Relaxed point defects in TiSiFeRu (F-43m)

Each is one defect in a periodic cell, named by the atoms that it adds and removes. Nearby atoms may have rearranged, and its site needn't be the most stable one. Unless it was free, the lattice is the bulk crystal's, which may come from another functional.

One Ti vacancy (Fe16Ru16Si16Ti15, charge +2), relaxed in r2SCAN:
63
Lattice="-5.8214 5.8214 -5.8214 5.8214 5.8214 -5.8214 -5.8214 -5.8214 -5.8214" pbc="T T T"
Ti -2.943 5.853 -14.582
Ru -4.379 1.482 -13.123
Ru -7.299 4.342 -13.073
Fe -4.38 4.381 -13.137
Ti -2.875 2.887 -11.675
Si -5.82 2.904 -11.646
Si -2.909 5.824 -11.646
Ti -2.874 8.761 -11.614
Ru -1.272 1.285 -10.362
Ru 1.275 10.362 -10.361
Ru -4.38 -1.476 -10.165
Fe -4.33 1.44 -10.209
Ru -7.26 1.481 -10.165
Ru -4.341 4.342 -10.218
Fe -1.439 4.335 -10.204
Ru -1.477 7.251 -10.162
Fe 1.481 1.51 -10.138
Fe -1.477 10.135 -10.138
Ti -2.875 -0.028 -8.761
Si -2.856 2.857 -8.791
Ti 0.032 2.889 -8.759
Ti -0.029 8.758 -8.759
Si -5.82 0.002 -8.743
Si 0.002 0.002 -8.675
Ti -5.787 2.937 -8.711
Ti -2.944 5.793 -8.708
Si 0.002 5.823 -8.725
Si -2.963 8.677 -8.679
Fe -4.381 -1.487 -7.265
Ru -7.299 -1.425 -7.304
Ru -4.34 1.429 -7.304
Fe -1.439 1.444 -7.315
Fe -7.258 1.489 -7.265
Ru 1.481 1.484 -7.252
Fe -4.342 4.314 -7.335
Ru -1.438 4.345 -7.302
Fe 1.492 4.387 -7.261
Fe -1.487 7.26 -7.262
Ru -7.091 4.539 -7.108
Ti -2.943 2.939 -5.854
Ti -2.943 -2.935 -5.793
Si -5.819 -2.85 -5.824
Ti -5.819 0.001 -5.825
Si -2.909 0.002 -5.825
Ti 0.002 0.002 -5.828
Si -5.82 2.854 -5.824
Si 0.002 2.922 -5.825
Si -2.863 5.825 -5.824
Ti 0.002 5.823 -5.825
Si 2.867 5.822 -5.825
Fe -4.379 1.489 -4.383
Ru -1.477 1.484 -4.397
Fe -1.487 4.385 -4.387
Ru -4.341 -1.426 -4.34
Fe -1.437 -1.438 -4.339
Fe 1.441 1.442 -4.339
Si 0.001 0.002 -2.972
Si -2.961 2.968 -2.97
Si -2.855 -2.852 -2.857
Ti -2.874 0.032 -2.887
Ti -0.03 2.889 -2.89
Fe -1.477 1.51 -1.514
Ru 1.274 1.287 -1.286

One Ti vacancy (Fe16Ru16Si16Ti15, charge -2, atomic moments summing to 2.1 μB), loosely relaxed in r2SCAN:
63
Lattice="-5.8214 5.8214 -5.8214 5.8214 5.8214 -5.8214 -5.8214 -5.8214 -5.8214" pbc="T T T"
Fe -7.206 4.431 -16.068
Ru -4.383 4.38 -16.011
Ru -4.372 1.464 -13.102
Ru -7.28 4.361 -13.095
Fe -4.369 4.372 -13.098
Ru -1.442 10.199 -13.082
Si -2.875 0.024 -11.666
Ti -5.817 0.003 -11.64
Si -5.819 2.911 -11.641
Ti -2.894 2.895 -11.643
Si -2.909 5.824 -11.642
Fe 1.367 1.377 -10.267
Ru -4.353 -1.452 -10.186
Fe -4.365 1.45 -10.196
Ru -7.288 1.457 -10.187
Ru -1.437 1.453 -10.182
Ru -4.361 4.366 -10.193
Fe -1.449 4.373 -10.194
Fe -4.367 7.275 -10.192
Ru -1.452 7.288 -10.186
Ti -8.743 0.001 -8.745
Si -5.82 0.002 -8.736
Ti -2.897 0.005 -8.746
Si -0.004 -0.003 -8.732
Ti -5.814 2.931 -8.718
Si -2.898 2.904 -8.744
Ti 0.005 2.906 -8.741
Si -5.819 5.822 -8.67
Ti -2.926 5.82 -8.717
Si 0.002 5.825 -8.733
Si -2.938 8.703 -8.704
Ti 0.003 8.743 -8.743
Ru -4.376 -4.376 -7.257
Fe -7.293 -4.344 -7.296
Fe -4.369 -1.452 -7.275
Ru -7.283 -1.442 -7.285
Ru -4.357 1.447 -7.284
Fe -7.271 1.454 -7.276
Fe -1.449 1.453 -7.273
Ru 1.462 1.465 -7.275
Fe -4.339 4.34 -7.305
Ru -1.442 4.363 -7.28
Fe 1.454 4.374 -7.273
Fe -1.45 7.273 -7.273
Si -5.85 -2.936 -5.853
Si -2.935 5.795 -5.852
Ti -2.922 -2.921 -5.821
Ti -5.819 0.003 -5.82
Si -2.909 0.002 -5.821
Ti 0.002 0.003 -5.818
Si -5.794 2.947 -5.849
Ti -2.924 2.929 -5.822
Si 0.001 2.915 -5.818
Ti 2.927 2.926 -5.82
Ru -4.364 -1.46 -4.364
Fe -1.451 -1.45 -4.371
Fe -4.368 1.454 -4.373
Ru -1.455 1.461 -4.368
Fe -1.454 4.374 -4.373
Si -2.871 -2.87 -2.875
Ti -2.891 0.007 -2.895
Si -2.921 2.925 -2.927
Ti 0 2.893 -2.895

One Ti vacancy (Fe16Ru16Si16Ti15, charge -4), loosely relaxed in r2SCAN:
63
Lattice="-5.8214 5.8214 -5.8214 5.8214 5.8214 -5.8214 -5.8214 -5.8214 -5.8214" pbc="T T T"
Fe -4.371 4.374 -13.103
Ti -2.889 2.892 -11.654
Si -5.819 2.911 -11.646
Si -2.909 5.823 -11.646
Ru -10.186 -1.453 -10.189
Fe -4.362 1.449 -10.199
Ru -7.27 1.461 -10.185
Ru -1.454 1.457 -10.189
Ru -4.36 4.364 -10.197
Fe -1.447 4.367 -10.198
Ru -1.458 7.272 -10.185
Fe -1.473 10.165 -10.167
Ti -8.75 0.01 -8.755
Ti -2.89 -0.007 -8.755
Si 0.001 0.001 -8.796
Si -2.893 2.897 -8.751
Ti 0.01 2.891 -8.756
Ti -0.007 8.755 -8.756
Si -5.819 0.002 -8.737
Ti -5.812 2.934 -8.714
Ti -2.928 5.815 -8.715
Si 0.002 5.823 -8.734
Fe -4.371 -1.455 -7.274
Ru -1.458 -1.457 -7.271
Ru -7.279 -1.444 -7.282
Ru -4.36 1.449 -7.282
Fe -1.447 1.45 -7.282
Fe -7.269 1.458 -7.274
Ru 1.462 1.462 -7.271
Fe -4.344 4.342 -7.306
Ru -1.447 4.366 -7.281
Fe 1.46 4.375 -7.274
Fe -1.456 7.271 -7.274
Ru 1.451 7.282 -7.281
Si -5.819 -2.971 -5.823
Ti -2.928 -2.929 -5.816
Ti -5.82 0.002 -5.824
Si -2.909 0.002 -5.825
Ti 0.002 0.002 -5.824
Ti -2.928 2.933 -5.833
Si 0.002 2.915 -5.825
Ti 2.932 2.933 -5.816
Si -5.819 2.976 -5.825
Si -2.97 5.823 -5.824
Ti 0.002 5.824 -5.824
Si 2.973 5.823 -5.824
Ru -4.359 -1.445 -4.363
Fe -1.447 -1.447 -4.369
Fe -4.371 1.458 -4.376
Ru -1.458 1.462 -4.376
Fe 1.451 1.45 -4.37
Fe -1.456 4.375 -4.377
Ru 1.452 4.366 -4.365
Fe -4.345 -4.34 -4.347
Si -2.892 -2.892 -2.897
Ti -2.889 0.01 -2.893
Si 0.001 0.002 -2.852
Si -2.924 2.929 -2.93
Ti -0.007 2.891 -2.892
Si 2.896 2.896 -2.897
Ru -1.454 -1.452 -1.456
Fe -1.474 1.482 -1.485
Ru 1.457 1.457 -1.456

One Ti vacancy (Fe16Ru16Si16Ti15, charge +1, atomic moments summing to 3.3 μB), loosely relaxed in r2SCAN:
63
Lattice="-5.8214 5.8214 -5.8214 5.8214 5.8214 -5.8214 -5.8214 -5.8214 -5.8214" pbc="T T T"
Fe -7.201 4.429 -16.068
Ru -4.396 4.389 -16.023
Ru -7.279 4.362 -13.1
Fe -4.365 4.369 -13.094
Ti -5.817 0.004 -11.645
Si -5.818 2.906 -11.645
Ti -2.895 2.898 -11.638
Si -2.905 5.823 -11.645
Si -0.002 8.729 -11.643
Fe 1.362 1.368 -10.275
Ru -1.426 1.442 -10.196
Ru -7.284 1.46 -10.186
Fe -4.366 1.453 -10.194
Ru -4.361 4.364 -10.184
Fe -1.452 4.372 -10.194
Ru -1.456 7.283 -10.183
Si -2.874 2.879 -8.769
Ti -5.812 -2.914 -8.727
Ti -8.741 -0.003 -8.744
Si -5.819 0.002 -8.737
Ti -2.898 0.008 -8.744
Si -0.006 -0.005 -8.725
Ti -5.823 2.917 -8.729
Ti -0.002 2.91 -8.74
Ti -2.917 5.83 -8.727
Si 0.003 5.825 -8.734
Ti 0.006 8.738 -8.739
Ru -7.28 -1.459 -7.285
Fe -4.364 -1.445 -7.28
Fe -7.276 1.45 -7.28
Ru -4.361 1.465 -7.283
Fe -1.452 1.457 -7.271
Ru 1.46 1.462 -7.283
Ru -7.246 4.388 -7.266
Ru -1.46 4.365 -7.282
Fe 1.454 4.372 -7.278
Fe -1.447 7.273 -7.277
Ru 1.469 7.282 -7.281
Fe -4.443 4.443 -7.214
Si -5.822 -2.901 -5.828
Ti -2.923 -2.922 -5.83
Ti -5.82 0.002 -5.825
Si -2.912 0.004 -5.823
Ti 0.001 0.003 -5.824
Ti -2.924 2.928 -5.819
Si 0.002 2.919 -5.823
Ti 2.928 2.927 -5.83
Si -2.901 5.82 -5.828
Si 2.913 5.817 -5.819
Ru -4.361 -1.458 -4.364
Fe -1.452 -1.452 -4.377
Fe -4.364 1.454 -4.372
Ru -1.457 1.464 -4.36
Fe 1.457 1.456 -4.379
Fe -1.452 4.372 -4.374
Ru 1.464 4.366 -4.366
Si -2.948 2.952 -2.953
Si -2.871 -2.871 -2.877
Ti -2.9 -0.005 -2.906
Si 0.002 0.003 -2.924
Si 2.888 2.889 -2.891
Fe -1.377 1.379 -1.389
Ru 1.436 1.44 -1.448

One Ti vacancy (Fe16Ru16Si16Ti15, charge -1, atomic moments summing to 3.1 μB), loosely relaxed in r2SCAN:
63
Lattice="-5.8214 5.8214 -5.8214 5.8214 5.8214 -5.8214 -5.8214 -5.8214 -5.8214" pbc="T T T"
Ru -4.384 4.384 -16.024
Ru -10.193 1.438 -13.079
Ru -4.369 1.461 -13.103
Ru -7.278 4.36 -13.095
Fe -4.365 4.37 -13.097
Si -5.817 2.91 -11.644
Ti -2.891 2.894 -11.648
Ti -5.818 5.822 -11.643
Si -2.909 5.822 -11.644
Ti -2.893 8.748 -11.644
Si -0.005 8.736 -11.639
Fe 1.378 1.383 -10.262
Ru -4.354 -1.453 -10.189
Fe -4.363 1.449 -10.197
Ru -7.281 1.458 -10.186
Ru -1.432 1.452 -10.184
Fe -7.271 4.37 -10.193
Ru -4.364 4.367 -10.178
Fe -1.449 4.37 -10.195
Fe -4.365 7.275 -10.192
Ru -1.456 7.277 -10.181
Fe -1.39 10.238 -10.239
Si -2.873 2.879 -8.769
Ti -8.741 -0.003 -8.744
Si -5.817 -0.001 -8.737
Ti -2.893 0 -8.749
Si -0.006 -0.006 -8.736
Ti -5.816 2.917 -8.731
Ti 0.005 2.907 -8.74
Ti -2.919 5.824 -8.725
Si 0.004 5.821 -8.734
Si -2.929 8.712 -8.713
Ti 0.005 8.743 -8.743
Fe -4.365 -1.451 -7.277
Ru -7.281 -1.443 -7.285
Fe -7.271 1.452 -7.279
Ru -4.358 1.46 -7.284
Fe -1.449 1.454 -7.275
Ru 1.463 1.464 -7.28
Ru -7.254 4.363 -7.273
Ru -1.457 4.363 -7.28
Fe 1.457 4.374 -7.273
Fe -1.447 7.273 -7.277
Fe -4.441 4.435 -7.211
Si -5.847 -2.936 -5.852
Ti -2.919 -2.918 -5.826
Ti -5.818 0.001 -5.823
Si -2.909 0.001 -5.823
Ti -2.919 2.922 -5.82
Si 0.004 2.914 -5.821
Si -2.903 5.822 -5.826
Ti 0.01 5.822 -5.822
Si 2.951 5.84 -5.841
Ru -4.363 -1.464 -4.365
Fe -4.365 1.454 -4.373
Ru -1.459 1.465 -4.376
Fe -1.451 4.371 -4.374
Si -2.874 -2.875 -2.88
Ti -2.891 0.004 -2.895
Si -0.025 0.028 -2.885
Si -2.917 2.922 -2.924
Ti 0.002 2.895 -2.895
Fe -1.464 1.469 -1.472

One Ti vacancy (Fe16Ru16Si16Ti15, charge -3, atomic moments summing to 1 μB), loosely relaxed in r2SCAN:
63
Lattice="-5.8214 5.8214 -5.8214 5.8214 5.8214 -5.8214 -5.8214 -5.8214 -5.8214" pbc="T T T"
Fe -7.281 4.356 -15.984
Ru -4.381 4.386 -16.005
Si -5.822 5.819 -14.591
Fe -4.368 4.371 -13.103
Ti -2.884 2.887 -11.653
Si -5.819 2.906 -11.645
Si -2.906 5.823 -11.646
Ru -4.368 -1.455 -10.186
Fe -4.36 1.449 -10.198
Ru -1.429 1.434 -10.192
Ru -7.273 1.461 -10.185
Fe 1.448 1.452 -10.175
Ru -4.357 4.361 -10.2
Fe -1.446 4.365 -10.198
Ru -1.459 7.272 -10.184
Ti -2.892 -0.008 -8.751
Si -2.891 2.895 -8.755
Ti 0.011 2.896 -8.751
Ti -0.009 8.749 -8.751
Si -2.925 -2.926 -8.716
Ti -8.747 0.011 -8.75
Si -5.819 0.002 -8.737
Ti -5.81 2.93 -8.717
Ti -2.925 5.814 -8.719
Si 0.002 5.823 -8.733
Fe -4.37 -1.454 -7.275
Ru -1.461 -1.461 -7.265
Ru -7.281 -1.444 -7.284
Fe -7.268 1.459 -7.274
Ru -4.359 1.452 -7.283
Fe -1.449 1.452 -7.283
Ru 1.464 1.466 -7.268
Fe -4.362 4.362 -7.304
Ru -1.448 4.365 -7.282
Fe 1.461 4.376 -7.274
Fe -1.457 7.269 -7.273
Ru 1.453 7.281 -7.281
Si -5.821 -2.953 -5.828
Ti -2.933 -2.934 -5.818
Ti -5.819 0.003 -5.824
Si -2.911 0.002 -5.825
Ti 0.002 0.002 -5.825
Ti -2.933 2.938 -5.831
Si 0.002 2.919 -5.825
Ti 2.937 2.937 -5.817
Si -5.819 2.961 -5.823
Si -2.954 5.822 -5.826
Ti 0.002 5.824 -5.824
Si 2.96 5.823 -5.824
Ru -4.359 -1.448 -4.363
Fe -1.448 -1.449 -4.368
Fe -4.371 1.458 -4.376
Ru -1.46 1.465 -4.38
Fe 1.452 1.452 -4.369
Fe -1.458 4.377 -4.377
Si -2.891 -2.89 -2.893
Ti -2.892 0.012 -2.897
Si 0.002 0.004 -2.874
Si -2.925 2.929 -2.933
Ti -0.009 2.898 -2.898
Ru -1.432 -1.429 -1.453
Ru 1.442 1.444 -1.464
Fe -1.46 1.469 -1.489

One interstitial Ti atom (Fe16Ru16Si16Ti17, charge +2), loosely relaxed in r2SCAN:
65
Lattice="-5.8214 5.8214 -5.8214 5.8214 5.8214 -5.8214 -5.8214 -5.8214 -5.8214" pbc="T T T"
Si -5.783 5.849 -14.585
Ti -2.972 5.844 -14.571
Ru -10.156 1.475 -13.103
Fe -7.255 1.486 -13.114
Ru -4.32 1.497 -13.132
Fe -4.356 4.401 -13.131
Ru -1.493 4.35 -13.04
Fe -1.523 7.352 -13.014
Ti -2.791 3.011 -11.764
Ti -11.607 0.024 -11.661
Si -5.907 3.012 -11.733
Ti -2.86 8.713 -11.68
Si -8.696 0.033 -11.644
Ti -5.793 5.847 -11.645
Ti 0.037 5.843 -11.556
Si -2.938 5.866 -11.597
Ti -4.088 1.807 -10.434
Fe -7.241 -1.402 -10.169
Fe -10.141 1.482 -10.207
Ru -7.24 1.469 -10.171
Ru -1.414 1.499 -10.211
Ru -4.349 4.389 -10.183
Fe -1.412 4.399 -10.178
Fe -4.345 7.237 -10.192
Ru -1.422 7.295 -10.176
Fe -1.394 10.187 -10.21
Fe -4.867 0.267 -9.658
Si -5.784 5.856 -8.75
Ti 0.035 8.755 -8.762
Ti -2.753 0.024 -8.721
Ti 0.046 2.932 -8.748
Ti -5.811 2.953 -8.716
Ti -2.889 5.848 -8.739
Si 0.041 5.845 -8.75
Si -2.877 8.717 -8.728
Si -2.799 3.021 -8.625
Si -6.245 0.095 -8.287
Fe -4.364 -1.412 -7.297
Ru -1.434 -1.432 -7.295
Ru -4.363 1.465 -7.284
Fe -1.419 1.489 -7.28
Ru 1.464 1.471 -7.294
Ru -7.229 4.381 -7.303
Fe -4.33 4.394 -7.275
Ru -1.415 4.392 -7.275
Fe 1.498 4.365 -7.325
Ti 0.018 5.844 -5.952
Si 2.995 5.744 -5.887
Si -5.754 -2.896 -5.828
Ti -2.892 -2.888 -5.833
Si -2.886 0.03 -5.836
Si -5.784 2.936 -5.819
Ti -2.879 2.931 -5.822
Si 0.017 2.895 -5.835
Ru 1.579 4.161 -4.469
Ru -4.327 -1.434 -4.377
Fe -1.437 -1.425 -4.384
Fe -4.33 1.477 -4.391
Ru -1.428 1.476 -4.377
Ru -4.334 4.386 -4.387
Si -2.885 2.924 -2.963
Si -2.893 -2.888 -2.933
Ti -2.874 0.022 -2.931
Ti 0.043 2.931 -2.935
Fe -1.403 1.474 -1.492

One interstitial Ti atom (Fe16Ru16Si16Ti17, charge +4), loosely relaxed in r2SCAN:
65
Lattice="-5.8214 5.8214 -5.8214 5.8214 5.8214 -5.8214 -5.8214 -5.8214 -5.8214" pbc="T T T"
Ru -4.368 4.372 -15.995
Si -5.791 5.786 -14.517
Ru -7.269 4.351 -13.095
Fe -4.365 4.378 -13.118
Ti -2.821 3.055 -11.929
Si -5.834 2.941 -11.669
Ti -2.906 8.722 -11.657
Si -8.745 0.041 -11.608
Ti -8.726 2.91 -11.629
Si -2.903 5.863 -11.649
Fe -4.828 1.115 -10.349
Ru -1.234 1.335 -10.312
Ru -7.317 1.472 -10.178
Fe -1.47 4.341 -10.181
Fe -7.26 4.371 -10.194
Ru -4.342 4.387 -10.188
Fe -4.359 7.262 -10.198
Ru -1.44 7.271 -10.199
Fe -1.437 10.162 -10.197
Ti -3.285 2.031 -9.925
Ti -8.74 0.037 -8.759
Si 0.022 5.831 -8.757
Ti -2.879 -0.163 -8.694
Si -5.857 -0.062 -8.672
Ti -5.837 2.927 -8.74
Ti -0.003 2.915 -8.745
Si 2.905 2.92 -8.732
Ti -2.896 5.889 -8.743
Si -2.901 8.703 -8.748
Ti 0.004 8.721 -8.738
Si -2.895 3.286 -8.218
Ru -4.353 -4.351 -7.278
Ru -7.254 -1.428 -7.314
Fe -4.358 -1.449 -7.286
Fe -7.262 1.458 -7.281
Ru -4.339 1.484 -7.299
Fe -1.46 1.476 -7.313
Ru 1.455 1.46 -7.281
Fe 1.462 4.349 -7.295
Ru -7.266 4.351 -7.291
Fe -1.453 7.292 -7.291
Ru 1.463 7.271 -7.29
Fe -4.407 4.444 -7.21
Ru -1.392 4.435 -7.208
Si -5.769 -2.874 -5.857
Ti -5.786 5.783 -5.87
Ti -0.044 5.752 -5.908
Si 2.929 5.756 -5.865
Ti -5.802 0.011 -5.823
Si -2.907 0.003 -5.823
Ti 0.001 0.002 -5.83
Si -5.819 2.905 -5.82
Si 0.019 2.882 -5.817
Ti -2.903 2.906 -5.717
Fe -4.342 -4.342 -4.356
Ru -4.363 -1.447 -4.369
Fe -4.362 1.449 -4.377
Ru -1.445 1.441 -4.377
Ru 1.451 4.32 -4.371
Fe -1.462 4.356 -4.355
Si -2.909 2.89 -2.966
Ti -2.9 -0.012 -2.916
Si -0.001 0.01 -2.917
Ti 0.018 2.892 -2.936
Fe -1.426 1.447 -1.501

One interstitial Ti atom (Fe16Ru16Si16Ti17, charge +1, atomic moments summing to 1 μB), loosely relaxed in r2SCAN:
65
Lattice="-5.8214 5.8214 -5.8214 5.8214 5.8214 -5.8214 -5.8214 -5.8214 -5.8214" pbc="T T T"
Si -5.786 5.849 -14.581
Ti -2.966 5.844 -14.577
Ru -10.157 1.473 -13.103
Fe -7.255 1.484 -13.114
Ru -4.318 1.494 -13.134
Ru -7.251 4.387 -13.109
Fe -4.355 4.402 -13.13
Ru -1.485 4.356 -13.048
Fe -1.518 7.349 -13.017
Ti -2.784 3.017 -11.77
Ti -11.608 0.022 -11.662
Si -5.907 3.007 -11.721
Ti -2.863 8.714 -11.673
Si -8.695 0.032 -11.642
Ti 0.044 5.845 -11.563
Si -2.934 5.868 -11.601
Ti -4.077 1.827 -10.449
Ru -10.158 -1.433 -10.206
Fe -7.24 -1.419 -10.17
Fe -10.149 1.481 -10.207
Ru -7.264 1.483 -10.181
Ru -1.408 1.495 -10.214
Ru -4.348 4.406 -10.185
Fe -1.412 4.398 -10.177
Fe -4.345 7.237 -10.192
Ru -1.421 7.294 -10.177
Fe -1.39 10.187 -10.207
Fe -4.853 0.325 -9.666
Ti 0.034 8.754 -8.757
Ti -2.765 0.002 -8.734
Ti -5.799 2.94 -8.728
Ti 0.042 2.931 -8.748
Ti -2.889 5.849 -8.739
Si 0.038 5.846 -8.745
Si -5.786 5.852 -8.749
Si -2.878 8.72 -8.729
Si -2.809 3.017 -8.626
Si -6.236 0.099 -8.302
Fe -4.361 -1.425 -7.296
Ru -4.352 1.48 -7.262
Fe -1.421 1.486 -7.28
Ru 1.465 1.471 -7.295
Ru -7.23 4.377 -7.302
Fe -4.333 4.397 -7.272
Ru -1.422 4.388 -7.279
Fe 1.496 4.364 -7.329
Si 2.988 5.738 -5.882
Ti 0.024 5.823 -5.94
Si -5.754 -2.894 -5.825
Ti -2.896 -2.885 -5.836
Si -2.89 0.029 -5.837
Ti 0.027 0.027 -5.825
Si -5.783 2.935 -5.819
Ti -2.878 2.934 -5.817
Si 0.015 2.896 -5.838
Ru 1.57 4.147 -4.468
Ru -4.329 -1.432 -4.373
Fe -1.44 -1.424 -4.38
Fe -4.332 1.475 -4.383
Ru -1.429 1.474 -4.377
Si -2.886 2.924 -2.963
Si -2.893 -2.886 -2.932
Ti -2.872 0.021 -2.927
Ti 0.043 2.929 -2.935
Fe -1.404 1.47 -1.49

One interstitial Ti atom (Fe16Ru16Si16Ti17, charge -1, atomic moments summing to 1.1 μB), loosely relaxed in r2SCAN:
65
Lattice="-5.8214 5.8214 -5.8214 5.8214 5.8214 -5.8214 -5.8214 -5.8214 -5.8214" pbc="T T T"
Si -8.713 2.913 -14.55
Ti -5.795 2.936 -14.57
Fe -4.362 4.412 -13.139
Ru -1.443 4.407 -13.063
Fe -1.447 7.281 -13.067
Ti -2.74 3.06 -11.903
Si -5.904 2.949 -11.682
Ti -5.793 5.837 -11.651
Si -8.715 0.022 -11.634
Ti 0.031 5.849 -11.563
Si -2.906 5.883 -11.623
Ti -2.888 8.731 -11.647
Ti -3.843 1.939 -10.493
Ru -10.166 -1.444 -10.196
Fe -7.244 -1.429 -10.161
Ru -7.384 1.496 -10.187
Ru -1.396 1.47 -10.177
Ru -4.337 4.424 -10.197
Fe -1.424 4.384 -10.165
Fe -4.346 7.276 -10.191
Ru -1.43 7.296 -10.172
Fe -1.421 10.186 -10.191
Fe -5.09 0.797 -9.915
Si 0.036 5.843 -8.75
Ti -8.731 0.033 -8.739
Ti -2.906 -0.01 -8.749
Si 0.018 0.022 -8.744
Si -8.715 2.918 -8.721
Ti -5.814 2.92 -8.749
Ti 0.043 2.918 -8.735
Si -5.796 5.824 -8.738
Ti -2.894 5.85 -8.739
Si -2.804 3.006 -8.55
Si -5.889 -0.139 -8.355
Ru -1.44 -1.435 -7.287
Fe -1.424 1.471 -7.272
Ru 1.466 1.472 -7.276
Ru -7.246 4.344 -7.282
Fe -4.334 4.386 -7.27
Ru -1.43 4.381 -7.275
Fe 1.499 4.363 -7.305
Ru -4.332 7.278 -7.278
Fe -1.44 7.308 -7.31
Ru 1.51 7.321 -7.344
Fe -4.347 -1.475 -7.231
Ru -4.335 1.466 -7.247
Ti 0.023 5.827 -5.96
Si 2.984 5.719 -5.877
Si -5.77 -2.933 -5.8
Ti -2.905 -2.9 -5.824
Si -2.885 0.013 -5.826
Si -5.8 2.917 -5.833
Ti -2.882 2.93 -5.802
Si 0.035 2.921 -5.813
Ti -5.798 5.828 -5.835
Fe -4.364 -4.355 -4.372
Ru -4.34 -1.445 -4.359
Fe -1.443 -1.427 -4.38
Fe -4.34 1.47 -4.387
Ru -1.427 1.465 -4.391
Ru 1.49 4.271 -4.351
Si -2.872 2.92 -2.979
Ti -2.865 0.005 -2.924
Ti 0.024 2.888 -2.908
Fe -1.396 1.415 -1.5

One interstitial Fe atom (Fe17Ru16Si16Ti16, charge +2, atomic moments summing to 2 μB), loosely relaxed in r2SCAN:
65
Lattice="-5.8214 5.8214 -5.8214 5.8214 5.8214 -5.8214 -5.8214 -5.8214 -5.8214" pbc="T T T"
Si -5.763 5.798 -14.54
Ru -7.261 4.369 -13.11
Fe -4.365 4.363 -13.102
Ru -4.355 7.275 -13.098
Ti -2.894 2.938 -11.783
Si -5.874 2.936 -11.687
Si -2.906 5.818 -11.651
Ti -2.903 8.738 -11.66
Si -8.741 0.036 -11.619
Ti -5.81 5.82 -11.649
Fe -4.766 1.308 -10.342
Ru -1.168 1.358 -10.299
Fe -10.115 1.461 -10.195
Ru -7.322 1.463 -10.192
Ru -4.349 4.346 -10.174
Fe -1.465 4.349 -10.174
Fe -4.36 7.27 -10.206
Ru -1.444 7.277 -10.21
Fe -1.429 10.168 -10.211
Fe -3.072 1.929 -9.728
Ti 0.028 2.904 -8.752
Si -5.819 5.822 -8.752
Si 0.01 5.82 -8.766
Ti -2.898 5.907 -8.755
Si -2.902 8.73 -8.76
Ti 0.006 8.725 -8.751
Ti -2.898 -0.127 -8.717
Ti -8.731 0 -8.74
Si -5.877 -0.033 -8.72
Ti -5.855 2.914 -8.741
Si -2.946 3.335 -8.318
Ru -7.26 -1.455 -7.285
Fe -4.365 -1.447 -7.293
Fe -7.274 1.452 -7.286
Ru -4.35 1.481 -7.308
Fe -1.465 1.481 -7.31
Ru -7.274 4.36 -7.295
Fe 1.465 4.361 -7.295
Fe -1.459 7.294 -7.308
Ru 1.44 7.264 -7.301
Fe -4.403 4.437 -7.219
Ru -1.402 4.43 -7.224
Si -5.76 -2.884 -5.857
Ti -5.758 5.777 -5.878
Ti -0.049 5.778 -5.879
Ti -2.909 -2.905 -5.834
Ti -5.81 0.006 -5.835
Si -2.907 0.004 -5.838
Si -5.82 2.903 -5.832
Si 0.01 2.889 -5.835
Si 2.932 5.806 -5.848
Ti -2.898 2.899 -5.747
Fe -1.452 -1.451 -4.383
Ru -4.354 -1.443 -4.378
Fe -4.36 1.449 -4.385
Ru -1.444 1.444 -4.378
Ru -4.35 4.349 -4.36
Fe -1.461 4.347 -4.362
Ru 1.439 4.352 -4.391
Si -2.916 -2.91 -2.922
Ti -2.902 -0.004 -2.917
Si -2.902 2.896 -2.926
Ti 0.007 2.903 -2.93
Fe -1.428 1.444 -1.489
Ru 1.472 1.472 -1.485

One interstitial Fe atom (Fe17Ru16Si16Ti16, charge +4), loosely relaxed in r2SCAN:
65
Lattice="-5.8214 5.8214 -5.8214 5.8214 5.8214 -5.8214 -5.8214 -5.8214 -5.8214" pbc="T T T"
Si -5.775 5.799 -14.534
Ru -7.261 4.362 -13.102
Fe -4.362 4.369 -13.11
Ru -4.345 7.276 -13.099
Ti -2.896 2.955 -11.793
Si -5.856 2.96 -11.699
Si -2.902 5.823 -11.652
Ti -2.896 8.738 -11.655
Si -8.736 0.029 -11.627
Ti -8.723 2.907 -11.643
Ti -5.805 5.823 -11.647
Fe -4.817 1.26 -10.393
Ru -1.233 1.391 -10.263
Fe -10.137 1.461 -10.195
Ru -7.288 1.467 -10.187
Fe -1.463 4.347 -10.178
Fe -7.263 4.363 -10.196
Ru -4.336 4.36 -10.172
Fe -4.36 7.273 -10.206
Ru -1.438 7.279 -10.211
Fe -1.431 10.178 -10.202
Fe -3.188 1.906 -9.75
Ti 0.038 2.903 -8.751
Si 0.016 5.821 -8.773
Ti -2.896 5.909 -8.755
Si -2.907 8.727 -8.76
Ti 0.009 8.725 -8.752
Ti -2.899 -0.138 -8.699
Ti -8.724 0.011 -8.748
Si -5.86 -0.044 -8.697
Ti -5.829 2.931 -8.724
Si -5.813 5.827 -8.747
Si -2.932 3.316 -8.344
Fe -4.362 -1.455 -7.286
Ru -7.261 -1.448 -7.292
Fe -7.264 1.46 -7.293
Ru -4.336 1.483 -7.294
Fe -1.462 1.476 -7.311
Ru -7.259 4.365 -7.289
Fe 1.47 4.359 -7.297
Ru -4.347 7.292 -7.293
Fe -1.46 7.289 -7.307
Ru 1.438 7.262 -7.296
Fe -4.401 4.433 -7.222
Ru -1.396 4.416 -7.237
Si -5.775 -2.88 -5.856
Ti -0.063 5.741 -5.914
Ti -5.766 5.793 -5.862
Si 2.933 5.795 -5.86
Ti -5.805 0.009 -5.833
Si -2.902 0.003 -5.833
Si -5.813 2.908 -5.829
Si 0.015 2.881 -5.835
Ti -2.895 2.9 -5.748
Ru -4.344 -1.445 -4.378
Fe -4.36 1.45 -4.384
Ru -1.438 1.444 -4.375
Fe -1.462 4.349 -4.367
Ru -4.348 4.36 -4.362
Ru 1.436 4.357 -4.392
Si -2.913 -2.9 -2.912
Ti -2.895 0 -2.917
Si -2.908 2.895 -2.928
Ti 0.009 2.903 -2.93
Fe -1.43 1.453 -1.479
